Relaxed surfaces of AlSe3Be3P (R3m)

Miller indices refer to the conventional cell with roughly a = 3.7 Å, c = 36.3 Å. A slab's termination, or an adsorbate's site, needn't be the most stable one. Unless it was free, the lattice is the bulk crystal's, which may come from another functional.

A (11-20) slab (6 Al, 18 Be, 6 P and 18 Se atoms), relaxed in r2SCAN:
48
Lattice="6.4546 0 0 2.1515 12.1051 0 0 0 23.2364" pbc="T T F"
P 6.367 11.271 6.598
Se 6.473 2.429 6.919
Se 2.171 5.374 6.943
Se 4.324 8.319 6.934
Al 6.168 0.06 7.293
Be 6.236 9.286 7.375
Be 1.934 3.32 7.466
Be 4.073 6.277 7.487
Al 5.477 11.982 8.62
Be 5.444 3.115 8.798
Be 1.132 6.096 8.793
Se 7.581 8.315 8.833
Be 3.282 9.045 8.788
P 3.3 11.209 8.787
Se 3.302 2.362 8.86
Se 5.448 5.33 8.885
P 6.497 11.241 10.606
Se 6.518 2.379 10.684
Be 2.214 3.12 10.722
Se 2.204 5.344 10.681
Be 4.354 6.096 10.734
Se 4.345 8.315 10.696
Be 6.504 9.07 10.698
Al 2.227 11.997 10.712
Be 5.442 3.12 12.514
Be 1.127 6.096 12.502
Se 7.572 8.315 12.54
Be 3.277 9.07 12.539
Al 5.454 11.997 12.524
Se 3.291 2.379 12.553
Se 5.431 5.344 12.556
P 3.27 11.241 12.631
Se 6.53 2.362 14.377
Be 2.216 3.115 14.439
Se 2.221 5.33 14.351
Be 4.359 6.096 14.443
Se 4.353 8.315 14.404
Be 6.509 9.045 14.448
P 6.527 11.209 14.449
Al 2.25 11.982 14.616
Be 7.301 6.277 15.75
Be 5.162 3.32 15.77
Al 2.941 0.06 15.944
Be 3.009 9.286 15.862
Se 3.246 2.429 16.317
Se 5.399 5.374 16.293
Se 7.552 8.319 16.302
P 3.14 11.271 16.638

A (1 0 -1 16) slab (6 Al, 18 Be, 6 P and 18 Se atoms), relaxed in r2SCAN with the first 16 atoms held:
48
Lattice="3.7265 0 0 0 21.0426 0 0 0 23.4115" pbc="T T F"
Se 0 6.677 10.673
Be 1.863 7.983 10.686
Se 0 11.894 10.735
Be 1.863 13.202 10.744
Al 1.863 2.609 10.846
Se 0 17.113 10.794
Be 1.863 18.425 10.799
P 0 1.269 10.882
Se 1.863 9.316 12.53
Be 0 10.623 12.542
Se 1.863 14.534 12.591
Be 0 15.842 12.601
Be 0 0.022 12.655
P 1.863 3.909 12.738
Al 0 5.249 12.702
Se 1.863 19.753 12.651
Se 0 1.403 6.945
P 0 16.701 6.86
Se 0 6.674 6.964
Se 0 11.875 7.018
Al 1.863 17.849 7.425
Be 1.863 2.385 7.474
Be 1.863 7.672 7.496
Be 1.863 12.895 7.547
Se 1.863 4.102 8.819
Be 0 5.393 8.774
Be 0 10.637 8.841
Be 0 15.823 8.82
Se 1.863 9.323 8.898
Se 1.863 14.501 8.984
P 1.863 19.606 8.954
Al 0 20.961 8.955
Se 0 12.011 14.333
Be 1.863 13.334 14.437
Se 0 17.149 14.442
Se 0 1.337 14.511
Be 1.863 18.468 14.494
Be 1.863 2.64 14.555
P 0 6.594 14.63
Al 1.863 7.949 14.694
Be 0 15.495 15.811
Be 0 4.902 15.937
Be 0 20.686 15.853
Al 0 10.337 16.024
Se 1.863 14.467 16.334
Se 1.863 3.883 16.428
Se 1.863 19.675 16.367
P 1.863 9.25 16.685

A (11-23) slab (6 Al, 18 Be, 6 P and 18 Se atoms), relaxed in r2SCAN with the first 18 atoms held:
48
Lattice="6.4546 0 0 -1.0758 12.2477 0 0 0 24.5921" pbc="T T F"
Al 5.379 11.629 10.266
Se 0 1.833 10.643
Be 2.152 2.566 10.756
Se 2.152 4.75 11.092
Be 4.303 5.486 11.205
Se 4.303 7.669 11.541
Be 0 8.411 11.656
P 0 10.554 11.986
Al 2.152 11.345 12.107
Se 3.227 1.55 12.485
Be 5.379 2.282 12.598
Se 5.379 4.466 12.934
Be 1.076 5.203 13.047
Se 1.076 7.385 13.383
Be 3.227 8.128 13.497
P 3.227 10.271 13.827
Al 5.379 11.062 13.949
Se 0 1.266 14.326
Se -0.073 2.425 6.926
Se 2.113 5.382 7.426
Be 1.695 3.273 7.551
Se 4.255 8.247 7.869
Be 4.011 6.136 8.086
P -0.266 11.184 8.102
Be -0.311 9.121 8.492
Be 5.443 2.81 8.749
Al 1.72 11.966 8.749
Se 3.207 2.105 8.806
Se 5.381 4.996 9.333
Be 1.055 5.768 9.315
Se 1.068 7.949 9.752
Be 3.205 8.706 9.767
P 3.203 10.847 10.113
Be 2.191 1.923 14.459
Se 2.177 4.159 14.76
Be 4.334 4.855 14.909
Se 4.252 7.155 15.291
Be 0.11 7.868 15.277
P 0.137 10.014 15.657
Be 5.084 1.953 15.858
Al 2.328 10.834 15.942
Be 0.746 4.839 16.229
Se 3.203 0.993 16.262
Se 5.317 3.91 16.673
Be 2.724 7.826 16.838
Al 4.889 9.323 16.887
Se 0.881 6.795 17.105
P 2.978 9.63 17.909
